Relaxed surfaces of DyOBr (P4/nmm)

Miller indices refer to the conventional cell with roughly a = 3.8 Å, c = 8.4 Å. A slab's termination, or an adsorbate's site, needn't be the most stable one. Unless it was free, the lattice is the bulk crystal's, which may come from another functional.

A (001) slab (4 Br, 4 Dy and 4 O atoms), relaxed in r2SCAN:
12
Lattice="3.8254 0 0 0 3.8254 0 0 0 29.4815" pbc="T T F"
Br 2.869 2.869 7.663
Dy 0.956 0.956 9.318
O 2.869 0.956 10.448
O 0.956 2.869 10.448
Dy 2.869 2.869 11.579
Br 0.956 0.956 13.224
Br 2.869 2.869 16.257
Dy 0.956 0.956 17.903
O 2.869 0.956 19.033
O 0.956 2.869 19.033
Dy 2.869 2.869 20.164
Br 0.956 0.956 21.819

A (101) slab (10 Br, 10 Dy and 10 O atoms), relaxed in r2SCAN:
30
Lattice="3.8254 0 0 0 9.4015 0 0 0 32.2995" pbc="T T F"
Br 2.869 0.899 7.631
O 2.869 7.182 8.177
Dy 0.956 8.282 8.542
Dy 2.869 5.627 9.662
O 0.956 6.633 10.039
Br 0.956 3.384 10.504
Br 2.869 9.12 11.16
O 2.869 5.921 11.83
Dy 0.956 6.98 12.25
Dy 2.869 4.106 13.089
O 0.956 5.132 13.538
Br 0.956 1.829 14.096
Br 2.869 7.656 14.708
O 2.869 4.35 15.286
Dy 0.956 5.385 15.743
Dy 2.869 2.523 16.557
O 0.956 3.557 17.014
Br 0.956 0.251 17.591
Br 2.869 6.078 18.204
O 2.869 2.775 18.762
Dy 0.956 3.802 19.21
Dy 2.869 0.927 20.049
O 0.956 1.987 20.469
Br 0.956 8.189 21.139
Br 2.869 4.524 21.795
O 2.869 1.274 22.26
Dy 0.956 2.28 22.638
Dy 2.869 9.027 23.757
O 0.956 0.725 24.123
Br 0.956 7.008 24.668

A (212) slab (14 Br, 14 Dy and 14 O atoms), relaxed in r2SCAN:
42
Lattice="8.5538 0 0 1.7108 9.2445 0 0 0 26.5075" pbc="T T F"
Br 1.432 1.243 7.027
Br 7.05 5.779 7.189
Dy 8.979 3.721 7.758
O 4.421 2.828 8.037
Br 2.189 6.013 8.18
O 7.387 3.083 8.895
Dy 5.545 4.201 9.075
Dy 3.197 1.903 9.299
O 1.374 3.243 9.62
O 3.891 3.598 10.529
Dy 2.23 4.936 10.832
Br 5.598 0.802 10.867
Dy 8.1 2.621 10.861
Br 4.845 6.853 10.96
O 6.45 3.991 11.267
O 8.985 4.318 11.996
Br 2.006 1.339 12.252
Br 9.798 7.417 12.403
Dy 4.758 3.212 12.482
Dy 7.246 5.637 12.501
O 3.017 4.568 12.864
O 5.537 4.93 13.644
Dy 1.308 3.861 14.007
Dy 3.796 6.285 14.025
Br 7.31 2.08 14.104
Br 6.548 8.158 14.255
O 8.123 5.179 14.511
O 2.104 5.506 15.24
Br 3.709 2.645 15.547
Dy 9.007 6.876 15.646
Br 2.956 8.695 15.641
Dy 6.324 4.561 15.676
O 4.663 5.9 15.978
O 7.18 6.255 16.887
Dy 5.357 7.594 17.208
Dy 3.009 5.297 17.433
O 9.72 6.415 17.613
Br 6.365 3.485 18.328
O 4.133 6.67 18.471
Dy 8.129 5.777 18.749
Br 1.504 3.719 19.318
Br 7.122 8.255 19.48

A (103) slab (10 Br, 10 Dy and 10 O atoms), relaxed in r2SCAN:
30
Lattice="3.8254 0 0 0 14.3337 0 0 0 25.6539" pbc="T T F"
Br 0.956 9.112 7.585
O 2.869 13.501 7.581
Dy 2.869 11.427 8.118
Dy 0.956 14.277 8.462
Br 2.869 2.141 8.612
O 0.956 12.097 8.946
Br 0.956 5.929 9.945
O 2.869 10.562 10.121
Dy 2.869 8.358 10.302
Dy 0.956 11.271 11.032
Br 2.869 13.685 11.113
O 0.956 9.021 11.188
Br 0.956 2.763 12.184
O 2.869 7.459 12.303
Dy 2.869 5.23 12.43
Dy 0.956 8.124 13.224
O 0.956 5.895 13.351
Br 2.869 10.591 13.47
O 2.869 4.333 14.466
Br 0.956 14.002 14.541
Dy 2.869 2.083 14.622
Dy 0.956 4.995 15.351
O 0.956 2.792 15.533
Br 2.869 7.424 15.709
O 2.869 1.257 16.708
Br 0.956 11.213 17.042
Dy 2.869 13.41 17.192
Dy 0.956 1.927 17.536
Br 2.869 4.241 18.069
O 0.956 14.187 18.073

A (102) slab (10 Br, 10 Dy and 10 O atoms), relaxed in r2SCAN:
30
Lattice="3.8254 0 0 0 11.5017 0 0 0 28.1935" pbc="T T F"
O 2.869 10.72 7.541
Br 2.869 2.346 7.976
Dy 0.956 0.156 8.243
Br 0.956 6.423 8.477
Dy 2.869 8.793 8.49
O 0.956 9.628 9.162
O 2.869 8.368 10.631
Br 2.869 0.125 10.974
Dy 2.869 6.245 11.256
Dy 0.956 9.247 11.366
Br 0.956 3.79 11.464
O 0.956 7.082 11.994
O 2.869 5.794 13.41
Br 2.869 9.111 13.898
Dy 2.869 3.651 14.02
Dy 0.956 6.629 14.174
Br 0.956 1.169 14.295
O 0.956 4.486 14.783
O 2.869 3.199 16.199
Br 2.869 6.491 16.729
Dy 2.869 1.034 16.828
Dy 0.956 4.036 16.937
Br 0.956 10.155 17.22
O 0.956 1.912 17.563
O 2.869 0.652 19.031
Dy 0.956 1.487 19.703
Br 2.869 3.857 19.717
Dy 2.869 10.125 19.951
Br 0.956 7.934 20.217
O 0.956 11.062 20.653

A (100) slab (8 Br, 8 Dy and 8 O atoms), relaxed in r2SCAN:
24
Lattice="3.8254 0 0 0 8.5881 0 0 0 28.7288" pbc="T T F"
O 0.956 0.776 7.62
Br 2.869 6.222 7.771
Dy 2.869 1.684 7.976
Dy 0.956 7.811 9.344
O 2.869 0.363 9.573
Br 0.956 3.208 9.726
O 0.956 0.178 11.446
Br 2.869 6.026 11.461
Dy 2.869 1.291 11.622
Dy 0.956 7.517 13.298
O 2.869 0.068 13.42
Br 0.956 2.829 13.494
Br 2.869 5.759 15.235
O 0.956 8.52 15.309
Dy 2.869 1.071 15.431
Dy 0.956 7.297 17.107
Br 0.956 2.562 17.268
O 2.869 8.41 17.282
Br 2.869 5.38 19.003
O 0.956 8.225 19.156
Dy 2.869 0.777 19.385
Dy 0.956 6.904 20.753
Br 0.956 2.366 20.957
O 2.869 7.812 21.109

A (213) slab (16 Br, 16 Dy and 16 O atoms), relaxed in r2SCAN with the first 18 atoms held:
48
Lattice="8.5538 0 0 -1.7108 10.0047 0 0 0 26.662" pbc="T T F"
O 2.138 3.291 11.495
Br 2.994 6.552 11.539
Dy 0.428 4.701 11.649
Dy 6.415 2.32 12.076
Br 3.849 0.469 12.186
O 4.705 3.73 12.23
O 7.271 4.169 12.964
Br -0.428 7.43 13.008
Dy 5.56 5.578 13.118
Dy 2.994 3.198 13.544
Br 0.428 1.346 13.654
O 1.283 4.607 13.698
O 3.849 5.046 14.432
Br 4.705 8.307 14.476
Dy 2.138 6.456 14.586
Dy -0.428 4.075 15.013
Br 5.56 2.224 15.123
O 6.415 5.485 15.167
Br 3.877 8.054 7.703
O 6.332 1.158 7.84
Dy 6.154 9.72 8.059
O 0.307 1.458 8.557
Br 1.18 4.859 8.7
Dy 7.332 2.925 8.779
Br 0.304 8.821 9.092
Dy 4.685 0.613 9.161
O 3.102 1.998 9.255
Br 6.275 5.626 9.861
O 5.58 2.441 10.038
Dy 3.808 3.819 10.198
Dy 1.38 1.463 10.445
O -0.413 2.828 10.782
Br 5.468 9.563 10.789
O 0.413 5.948 15.88
Br 1.376 9.218 15.873
Dy 7.174 7.313 16.217
Dy 4.746 4.957 16.464
O 2.974 6.335 16.624
Br 2.279 3.15 16.801
O 5.451 6.778 17.407
Dy 3.869 8.163 17.501
Br 6.539 9.959 17.57
Dy 1.221 5.851 17.883
Br 7.373 3.917 17.962
O -0.307 7.318 18.105
Dy 0.689 9.061 18.603
O 2.222 7.618 18.822
Br 4.677 0.721 18.959
